Relaxed point defects in Sc5Si6 (Cmmm)

Each is one defect in a periodic cell, named by the atoms that it adds and removes. Nearby atoms may have rearranged, and its site needn't be the most stable one. Unless it was free, the lattice is the bulk crystal's, which may come from another functional.

One Sc vacancy (Sc44Si54), relaxed in r2SCAN:
98
Lattice="11.1065 0 0 0 0 -11.8266 -27.7663 13.3877 0" pbc="T T T"
Si -1.826 1.136 -9.897
Si 1.826 1.136 -9.897
Si 5.553 1.133 -9.853
Si 0 2.616 -9.857
Sc -7.408 5.307 -9.852
Sc -3.698 5.307 -9.852
Sc -12.962 8.081 -9.852
Sc -9.251 8.081 -9.852
Si -16.66 10.771 -9.857
Si -22.213 12.255 -9.853
Si -18.485 12.252 -9.897
Si -14.834 12.252 -9.897
Si -3.693 2.579 -9.837
Si 3.693 2.579 -9.837
Sc 0 5.332 -9.849
Sc -16.66 8.056 -9.849
Si -20.353 10.809 -9.837
Si -12.967 10.809 -9.837
Sc 3.702 0 -7.865
Sc 7.405 0 -7.865
Sc -5.553 3.101 -7.877
Sc -1.845 3.105 -7.876
Sc 1.845 3.105 -7.876
Si -9.256 5.907 -7.883
Si -5.553 5.898 -7.883
Si -1.851 5.907 -7.883
Si -14.809 7.481 -7.883
Si -11.107 7.49 -7.883
Si -7.404 7.481 -7.883
Sc -18.505 10.282 -7.876
Sc -14.815 10.282 -7.876
Sc -11.107 10.286 -7.877
Sc 0 0 -7.838
Si -1.851 1.132 -5.913
Si 1.851 1.132 -5.913
Si 5.553 1.131 -5.913
Si -3.702 2.599 -5.913
Si 0 2.604 -5.913
Si 3.702 2.599 -5.913
Sc -7.403 5.319 -5.913
Sc -3.703 5.319 -5.913
Sc 0 5.325 -5.913
Sc -16.66 8.063 -5.913
Sc -12.957 8.069 -5.913
Sc -9.256 8.069 -5.913
Si -20.362 10.789 -5.913
Si -16.66 10.784 -5.913
Si -12.957 10.789 -5.913
Si -22.213 12.257 -5.913
Si -18.51 12.255 -5.913
Si -14.809 12.255 -5.913
Sc 0 0 -3.988
Sc 3.702 0 -3.962
Sc 7.405 0 -3.962
Sc -1.845 3.105 -3.951
Sc 1.845 3.105 -3.951
Sc -18.505 10.282 -3.951
Sc -14.815 10.282 -3.951
Sc -5.553 3.101 -3.949
Si -9.256 5.907 -3.944
Si -5.553 5.898 -3.943
Si -1.851 5.907 -3.944
Si -14.809 7.481 -3.944
Si -11.107 7.49 -3.943
Si -7.404 7.481 -3.944
Sc -11.107 10.286 -3.949
Si 5.553 1.133 -1.973
Si -3.693 2.579 -1.99
Si 0 2.616 -1.969
Si 3.693 2.579 -1.99
Sc -7.408 5.307 -1.974
Sc -3.698 5.307 -1.974
Sc 0 5.332 -1.978
Sc -16.66 8.056 -1.978
Sc -12.962 8.081 -1.974
Sc -9.251 8.081 -1.974
Si -20.353 10.809 -1.99
Si -16.66 10.771 -1.969
Si -12.967 10.809 -1.99
Si -22.213 12.255 -1.973
Si -1.826 1.136 -1.93
Si 1.826 1.136 -1.93
Si -18.485 12.252 -1.93
Si -14.834 12.252 -1.93
Sc 3.67 0 0
Sc 7.436 0 0
Sc -5.553 3.093 0
Sc -1.864 3.121 0
Sc 1.864 3.121 0
Si -9.261 5.916 0
Si -5.553 5.887 0
Si -1.845 5.916 0
Si -14.814 7.472 0
Si -11.107 7.501 0
Si -7.399 7.472 0
Sc -18.524 10.267 0
Sc -14.796 10.267 0
Sc -11.107 10.295 0

One Si vacancy (Sc45Si53), relaxed in r2SCAN:
98
Lattice="11.1065 0 0 0 0 -11.8266 -27.7663 13.3877 0" pbc="T T T"
Sc -5.553 3.08 -11.81
Sc -1.865 3.097 -11.811
Sc 1.865 3.097 -11.811
Si -9.257 5.908 -11.819
Si -5.553 5.895 -11.819
Si -1.85 5.908 -11.819
Si -14.809 7.484 -11.821
Si -11.107 7.5 -11.815
Si -7.404 7.484 -11.821
Sc -18.548 10.289 -11.792
Sc -14.771 10.289 -11.792
Sc -11.107 10.307 -11.806
Si 5.553 0.807 -9.856
Si -1.85 1.126 -9.856
Si 1.85 1.126 -9.856
Si -3.769 2.496 -9.856
Si 3.769 2.496 -9.856
Si 0 2.602 -9.856
Sc -7.41 5.292 -9.856
Sc -3.696 5.292 -9.856
Sc 0 5.327 -9.856
Sc -16.66 8.059 -9.856
Sc -12.967 8.117 -9.856
Sc -9.246 8.117 -9.856
Si -16.66 10.777 -9.856
Si -20.471 10.998 -9.856
Si -12.848 10.998 -9.856
Si -18.515 12.243 -9.856
Si -14.805 12.243 -9.856
Sc 3.677 0.021 -7.868
Sc 7.429 0.021 -7.868
Sc -5.553 3.08 -7.902
Sc -1.865 3.097 -7.9
Sc 1.865 3.097 -7.9
Si -9.257 5.908 -7.892
Si -5.553 5.895 -7.892
Si -1.85 5.908 -7.892
Si -14.809 7.484 -7.89
Si -11.107 7.5 -7.896
Si -7.404 7.484 -7.89
Sc -18.548 10.289 -7.919
Sc -14.771 10.289 -7.919
Sc -11.107 10.307 -7.905
Sc -16.66 13.363 -7.883
Si -22.213 12.26 -5.964
Si -1.852 1.131 -5.911
Si 1.852 1.131 -5.911
Si 5.553 1.143 -5.903
Si -3.703 2.605 -5.915
Si 0 2.606 -5.927
Si 3.703 2.605 -5.915
Sc -7.408 5.322 -5.916
Sc -3.699 5.322 -5.916
Sc 0 5.33 -5.918
Sc -16.66 8.061 -5.917
Sc -12.958 8.071 -5.918
Sc -9.255 8.071 -5.918
Si -20.36 10.78 -5.907
Si -16.66 10.78 -5.938
Si -12.96 10.78 -5.907
Si -18.514 12.249 -5.915
Si -14.805 12.249 -5.915
Sc 0 0 -3.942
Sc 3.707 0.001 -3.942
Sc 7.4 0.001 -3.942
Sc -5.553 3.104 -3.942
Sc -1.844 3.105 -3.942
Sc 1.844 3.105 -3.942
Si -9.26 5.909 -3.942
Si -5.553 5.903 -3.942
Si -1.847 5.909 -3.942
Si -14.808 7.484 -3.942
Si -11.107 7.496 -3.942
Si -7.405 7.484 -3.942
Sc -18.506 10.282 -3.942
Sc -14.814 10.282 -3.942
Sc -11.107 10.306 -3.942
Si -1.852 1.131 -1.973
Si 1.852 1.131 -1.973
Si 5.553 1.143 -1.981
Si -3.703 2.605 -1.969
Si 0 2.606 -1.958
Si 3.703 2.605 -1.969
Sc -7.408 5.322 -1.968
Sc -3.699 5.322 -1.968
Sc 0 5.33 -1.966
Sc -16.66 8.061 -1.968
Sc -12.958 8.071 -1.966
Sc -9.255 8.071 -1.966
Si -20.36 10.78 -1.977
Si -12.96 10.78 -1.977
Si -18.514 12.249 -1.969
Si -14.805 12.249 -1.969
Si -16.66 10.78 -1.947
Si -22.213 12.26 -1.92
Sc 3.677 0.021 -0.017
Sc 7.429 0.021 -0.017
Sc -16.66 13.363 -0.001
